Relaxed structures: P-1 Te3SeO8(001) on Pnna BiNbO4(110)

2 cells of Te3SeO8(001) on 1 of BiNbO4(110), with [100] along [001]; the film is strained by +3.4% and +0.4% in the plane and −1.2% along its normal. The learned potential PET-MAD placed the film on the substrate, for up to three pairs of terminations. DFT then relaxed up to 6 Å on each side of the interface, with the rest of the substrate held and the rest of the film rigid, and the same atoms of each slab alone.

The interface (16 Bi, 16 Nb, 128 O, 8 Se and 24 Te atoms), relaxed in r2SCAN+rVV10:
192
Lattice="4.9798 0 0 0 12.9813 0 0 0 56" pbc="T T F"
O 4.951 7.452 6.51
O 1.916 5.184 7.059
O 2.35 8.291 7.616
Nb 1.134 6.873 7.687
Bi 4.007 9.493 8.082
O 0.567 11.622 8.107
Bi 1.238 3.616 8.188
O 0.025 5.24 8.864
O 0.046 7.923 9.099
O 2.156 0.644 9.393
O 2.816 3.591 9.59
O 2.376 6.385 9.59
Nb 1.3 11.936 9.668
O 2.79 10.632 9.788
Nb 3.675 5.336 10.284
O 0.215 10.104 10.58
Bi 3.459 1.559 10.787
O 4.88 12.608 10.811
Bi 1.176 8.18 10.98
O 0.019 3.952 11.383
O 4.531 6.694 11.394
Nb 3.807 10.958 11.713
O 2.64 12.563 11.942
O 2.587 5.03 12.009
O 2.02 2.169 12.306
O 2.587 9.771 12.498
Nb 1.245 3.966 12.763
O 0.025 11.033 13.11
O 0.417 8.29 13.185
Bi 1.369 0.345 13.536
Bi 3.859 6.836 13.536
O 0.417 5.382 13.885
O 0.025 2.638 13.961
Nb 1.245 9.705 14.308
O 2.465 3.843 14.547
O 2.073 11.462 14.729
O 2.907 0.967 14.895
O 2.515 8.586 15.078
Nb 3.735 2.724 15.317
O 4.563 7.047 15.739
O 4.955 9.79 15.664
Bi 1.121 5.593 16.089
Bi 3.611 12.084 16.089
O 4.563 4.139 16.439
O 4.955 1.396 16.515
Nb 3.735 8.462 16.862
O 2.515 2.6 17.101
O 2.907 10.219 17.283
O 2.073 12.705 17.449
O 2.465 7.343 17.631
Nb 1.245 1.481 17.871
O 0.025 8.547 18.218
O 0.417 5.804 18.293
Bi 3.859 4.35 18.643
Bi 1.369 10.841 18.643
O 0.417 2.896 18.993
O 0.025 0.153 19.069
Nb 1.245 7.22 19.416
O 2.465 1.357 19.655
O 2.073 8.976 19.837
O 2.907 11.462 20.003
O 2.515 6.1 20.185
Nb 3.735 0.238 20.425
O 4.563 4.561 20.847
O 4.955 7.305 20.772
Bi 1.121 3.107 21.197
Bi 3.611 9.598 21.197
O 4.563 1.653 21.547
O 4.955 11.891 21.623
Nb 3.759 5.981 21.981
O 2.451 0.187 22.178
O 2.957 7.762 22.441
O 2.472 4.917 22.808
O 2.32 10.312 22.766
Nb 1.232 12.008 22.978
O 0.068 6.081 23.31
O 0.383 3.295 23.384
Bi 3.8 1.797 23.758
Bi 1.502 8.328 23.897
O 0.085 10.436 23.946
O 0.156 0.166 24.127
Nb 1.187 4.674 24.518
O 2.412 12.166 24.774
O 2.082 6.451 25.101
Nb 3.686 10.855 25.132
O 2.398 3.499 25.242
O 2.853 9.172 25.411
O 4.795 4.848 25.806
O 4.521 1.966 25.896
Bi 0.882 0.481 26.626
Bi 3.573 6.561 26.603
O 4.493 11.494 26.625
Nb 3.511 3.234 27.12
O 2.678 4.946 27.469
O 2.337 1.942 27.706
O 4.862 3.316 28.306
O 4.91 0.549 28.712
O 2.297 7.289 28.747
Se 0.952 6.285 29.128
Se 3.514 12.559 29.087
O 4.374 11.163 29.683
O 1.561 4.916 29.98
Te 0.756 2.517 30.253
Te 3.41 8.931 30.3
O 1.796 9.933 30.327
O 0.268 7.11 30.438
O 2.918 0.244 30.487
O 3.984 3.091 30.669
Te 0.698 11.193 31.496
O 0.439 1.094 31.645
Te 3.085 4.657 31.597
O 2.834 7.683 31.657
O 4.43 9.735 31.793
O 1.735 3.337 31.88
Te 3.886 0.964 32.807
Te 1.313 7.508 32.881
O 1.801 5.669 32.998
O 1.632 10.286 33.023
O 4.306 12.078 32.984
O 3.989 3.83 33.149
O 4.903 1.561 34.338
O 2.413 8.052 34.338
O 4.749 6.195 34.446
O 2.26 12.685 34.446
Te 0.24 4.317 34.519
Te 2.73 10.808 34.519
O 2.039 2.034 35.626
O 4.529 8.524 35.626
O 3.665 4.163 35.695
O 1.175 10.654 35.695
Te 0.836 0.544 35.862
Te 3.326 7.035 35.862
O 1.247 4.965 36.785
O 3.737 11.456 36.785
O 4.664 1.82 37.05
O 2.174 8.311 37.05
Te 3.141 2.931 37.08
Te 0.651 9.421 37.08
O 2.062 0.348 37.643
O 4.552 6.839 37.643
Se 0.509 5.491 38.22
Se 2.999 11.981 38.22
O 4.223 4.371 38.443
O 1.734 10.861 38.443
O 2.052 2.7 39.958
O 4.542 9.191 39.958
Se 0.789 1.579 40.196
Se 3.279 8.07 40.196
O 1.722 0.227 40.765
O 4.212 6.718 40.765
Te 3.125 4.14 41.323
Te 0.635 10.63 41.323
O 1.613 5.264 41.355
O 4.103 11.755 41.355
O 0.041 2.097 41.628
O 2.531 8.588 41.628
Te 2.938 0.024 42.559
Te 0.448 6.514 42.559
O 2.603 2.912 42.715
O 0.113 9.403 42.715
O 4.224 5.026 42.785
O 1.735 11.517 42.785
Te 1.059 2.743 43.902
Te 3.549 9.234 43.902
O 1.529 0.866 43.986
O 4.019 7.356 43.986
O 1.376 5.511 44.08
O 3.866 12.001 44.08
O 2.188 3.267 45.364
O 4.678 9.758 45.364
O 4.515 1.402 45.478
Te 2.507 6.043 45.547
O 2.025 7.893 45.478
Te 0.017 12.534 45.547
O 4.374 3.738 46.648
O 1.885 10.229 46.648
O 0.946 5.819 46.736
O 3.436 12.31 46.736
Te 3.109 2.322 46.911
Te 0.619 8.812 46.911
O 1.023 0.119 47.818
O 3.513 6.609 47.818
O 2.023 3.568 48.136
O 4.513 10.059 48.136
Te 0.452 4.634 48.166
Te 2.942 11.125 48.166
O 4.371 2.06 48.708
O 1.881 8.55 48.708
Se 0.262 0.665 49.229
Se 2.752 7.156 49.229
O 1.502 6.022 49.491
O 3.992 12.512 49.491

The strained slab of P-1 Te3SeO8(001) alone (64 O, 8 Se and 24 Te atoms), relaxed in r2SCAN+rVV10:
96
Lattice="4.9798 0 0 0 12.9813 0 0 0 33.6" pbc="T T F"
O 4.477 3.237 6.553
O 1.986 9.729 6.553
Se 0.78 4.348 6.777
Se 3.27 10.84 6.778
O 4.929 5.757 7.308
O 2.44 12.248 7.309
O 0.076 0.804 7.902
Te 3.47 1.839 7.859
O 2.566 7.294 7.902
Te 0.98 8.33 7.859
O 1.549 3.798 8.181
O 4.039 10.29 8.182
Te 3.632 6.026 9.1
Te 1.143 12.517 9.101
O 3.95 3.018 9.292
O 1.46 9.509 9.292
O 2.42 0.923 9.37
O 4.908 7.414 9.37
Te 0.519 3.249 10.479
Te 3.009 9.74 10.479
O 0.202 0.44 10.642
O 0.025 5.086 10.57
O 2.693 6.931 10.642
O 2.514 11.577 10.57
O 4.377 2.689 11.926
O 1.887 9.18 11.926
O 2.041 4.546 12.034
O 4.53 11.037 12.034
Te 1.57 6.423 12.107
Te 4.06 12.914 12.107
O 2.261 2.216 13.214
O 4.751 8.707 13.214
O 0.635 0.087 13.283
O 3.125 6.578 13.283
Te 3.464 3.706 13.45
Te 0.974 10.196 13.45
O 0.563 5.776 14.373
O 3.053 12.267 14.373
O 4.616 2.43 14.638
O 2.126 8.921 14.638
Te 1.159 1.319 14.668
Te 3.649 7.81 14.668
O 2.238 3.902 15.232
O 4.728 10.392 15.232
Se 1.301 5.25 15.808
Se 3.791 11.741 15.808
O 2.566 6.37 16.032
O 0.077 12.861 16.032
O 2.248 1.55 17.546
O 4.738 8.041 17.546
Se 3.511 2.671 17.784
Se 1.022 9.162 17.784
O 2.578 4.023 18.353
O 0.088 10.513 18.353
Te 1.175 0.111 18.911
O 0.197 5.476 18.943
Te 3.665 6.601 18.911
O 2.687 11.967 18.943
O 4.259 2.153 19.216
O 1.769 8.644 19.216
Te 1.362 4.226 20.147
Te 3.852 10.717 20.147
O 1.697 1.338 20.303
O 4.187 7.828 20.303
O 2.565 5.715 20.373
O 0.075 12.205 20.373
Te 3.241 1.507 21.491
Te 0.751 7.997 21.491
O 2.771 3.385 21.574
O 0.281 9.875 21.574
O 0.434 5.23 21.668
O 2.924 11.721 21.668
O 2.112 0.983 22.952
O 4.602 7.473 22.952
O 4.765 2.848 23.066
Te 4.283 4.697 23.135
O 2.275 9.339 23.066
Te 1.793 11.188 23.135
O 4.905 0.512 24.236
O 2.416 7.002 24.236
O 0.864 4.921 24.324
O 3.354 11.412 24.324
Te 1.191 1.928 24.499
Te 3.681 8.419 24.499
O 3.277 4.131 25.406
O 0.787 10.622 25.406
O 2.277 0.682 25.724
O 4.767 7.172 25.724
Te 1.358 6.107 25.755
Te 3.848 12.597 25.755
O 4.909 2.19 26.296
O 2.419 8.681 26.296
Se 4.038 3.585 26.817
Se 1.548 10.075 26.817
O 0.308 4.719 27.079
O 2.798 11.21 27.079

The interface (16 Bi, 16 Nb, 128 O, 8 Se and 24 Te atoms), relaxed in r2SCAN+rVV10:
192
Lattice="4.9798 0 0 0 12.9813 0 0 0 56" pbc="T T F"
O 2.701 7.806 6.719
O 1.851 5.004 6.91
Nb 1.764 6.742 7.73
Bi 1.321 3.369 8.133
O 0.609 11.084 8.093
O 4.892 0.908 8.508
Bi 4.024 9.758 8.477
O 0.518 7.924 8.625
O 0.309 5.023 9.035
Nb 0.982 12.615 9.199
O 2.352 0.944 9.339
O 2.842 6.51 9.26
O 2.902 3.639 9.498
O 2.862 11.163 9.852
Nb 3.858 5.176 10.251
O 4.702 9.601 10.567
Bi 3.663 1.546 10.799
O 0.176 12.51 10.866
Bi 1.153 8.132 10.962
O 4.566 6.671 11.307
O 4.83 3.904 11.437
Nb 3.674 11.015 11.675
O 2.43 5.125 11.815
O 2.91 12.761 12.118
O 2.008 2.264 12.188
O 2.456 9.81 12.421
Nb 1.245 3.966 12.696
O 0.025 11.033 13.043
O 0.417 8.29 13.119
Bi 1.369 0.345 13.469
Bi 3.859 6.836 13.469
O 0.417 5.382 13.819
O 0.025 2.638 13.894
Nb 1.245 9.705 14.241
O 2.465 3.843 14.48
O 2.073 11.462 14.663
O 2.907 0.967 14.829
O 2.515 8.586 15.011
Nb 3.735 2.724 15.25
O 4.955 9.79 15.597
O 4.563 7.047 15.673
Bi 1.121 5.593 16.023
Bi 3.611 12.084 16.023
O 4.955 1.396 16.448
O 4.563 4.139 16.373
Nb 3.735 8.462 16.795
O 2.515 2.6 17.034
O 2.907 10.219 17.216
O 2.073 12.705 17.383
O 2.465 7.343 17.565
Nb 1.245 1.481 17.804
O 0.417 5.804 18.227
O 0.025 8.547 18.151
Bi 3.859 4.35 18.576
Bi 1.369 10.841 18.576
O 0.417 2.896 18.927
O 0.025 0.153 19.002
Nb 1.245 7.22 19.349
O 2.465 1.357 19.588
O 2.073 8.976 19.77
O 2.907 11.462 19.936
O 2.515 6.1 20.119
Nb 3.735 0.238 20.358
O 4.955 7.305 20.705
O 4.563 4.561 20.78
Bi 1.121 3.107 21.13
Bi 3.611 9.598 21.13
O 4.563 1.653 21.48
O 4.955 11.891 21.556
Nb 3.694 5.979 21.876
O 2.486 0.093 22.152
O 2.981 7.758 22.38
O 2.037 10.193 22.468
O 2.365 4.913 22.557
Nb 1.272 11.934 22.899
O 4.919 5.892 23.3
O 0.514 3.214 23.404
Bi 1.175 8.265 23.521
Bi 3.843 1.893 23.749
O 4.687 10.391 23.836
O 0.33 0.294 24.083
Nb 1.234 4.783 24.418
O 2.252 11.761 24.775
O 2.842 3.801 24.929
O 1.969 6.597 24.85
O 2.011 9.218 25.208
Nb 3.64 10.447 25.316
O 4.342 1.869 25.956
O 0.404 4.475 25.979
Bi 0.852 0.307 26.168
O 4.192 8.796 26.321
O 4.429 11.73 26.467
Bi 2.462 7.586 26.723
Nb 3.532 3.693 26.767
O 3.208 5.463 27.183
O 2.205 2.806 27.623
O 4.607 3.364 28.625
O 2.075 9.713 28.718
Se 0.989 4.391 28.952
Se 3.325 10.834 29.031
O 2.399 12.243 29.471
O 0.107 5.752 29.712
O 0.048 0.714 30.06
Te 3.443 1.791 30.056
O 2.616 7.299 30.091
Te 0.98 8.255 30.13
O 1.622 3.66 30.343
O 3.997 10.319 30.505
Te 3.69 5.96 31.286
Te 1.135 12.472 31.27
O 2.406 0.916 31.523
O 4.019 2.974 31.45
O 1.477 9.495 31.495
O 4.911 7.415 31.626
Te 0.557 3.212 32.67
O 0.051 5.051 32.725
Te 3.043 9.733 32.667
O 0.209 0.43 32.807
O 2.699 6.897 32.823
O 2.53 11.573 32.761
O 4.395 2.675 34.106
O 1.905 9.166 34.106
O 2.058 4.532 34.214
O 4.548 11.023 34.214
Te 1.588 6.41 34.287
Te 4.078 12.9 34.287
O 2.279 2.203 35.394
O 4.769 8.693 35.394
O 0.652 0.073 35.463
O 3.142 6.564 35.463
Te 3.482 3.692 35.63
Te 0.992 10.183 35.63
O 0.581 5.762 36.553
O 3.071 12.253 36.553
Te 1.177 1.306 36.848
O 4.634 2.416 36.818
Te 3.667 7.796 36.848
O 2.144 8.907 36.818
O 2.256 3.888 37.411
O 4.746 10.379 37.411
Se 1.319 5.236 37.988
Se 3.808 11.727 37.988
O 2.584 6.356 38.212
O 0.094 12.847 38.212
O 2.266 1.536 39.726
O 4.756 8.027 39.726
Se 3.529 2.657 39.964
Se 1.039 9.148 39.964
O 2.596 4.009 40.533
O 0.106 10.5 40.533
Te 1.193 0.097 41.091
O 0.215 5.463 41.123
Te 3.683 6.587 41.091
O 2.705 11.953 41.123
O 4.277 2.139 41.396
O 1.787 8.63 41.396
Te 1.38 4.212 42.327
Te 3.87 10.703 42.327
O 1.715 1.324 42.483
O 4.205 7.815 42.483
O 2.583 5.701 42.553
O 0.093 12.192 42.553
Te 3.259 1.493 43.67
Te 0.769 7.984 43.67
O 2.788 3.371 43.754
O 0.452 5.216 43.848
O 0.298 9.861 43.754
O 2.942 11.707 43.848
O 2.13 0.969 45.132
O 4.62 7.46 45.132
O 4.783 2.834 45.246
O 2.293 9.325 45.246
Te 4.301 4.684 45.315
Te 1.811 11.174 45.315
O 4.923 0.498 46.416
O 2.433 6.989 46.416
O 0.882 4.907 46.504
O 3.372 11.398 46.504
Te 1.209 1.915 46.679
Te 3.699 8.405 46.679
O 3.295 4.118 47.586
O 0.805 10.608 47.586
O 2.295 0.668 47.904
Te 1.376 6.093 47.935
O 4.785 7.159 47.904
Te 3.866 12.584 47.935
O 4.927 2.177 48.476
O 2.437 8.667 48.476
Se 4.056 3.571 48.997
Se 1.566 10.062 48.997
O 0.326 4.705 49.259
O 2.816 11.196 49.259
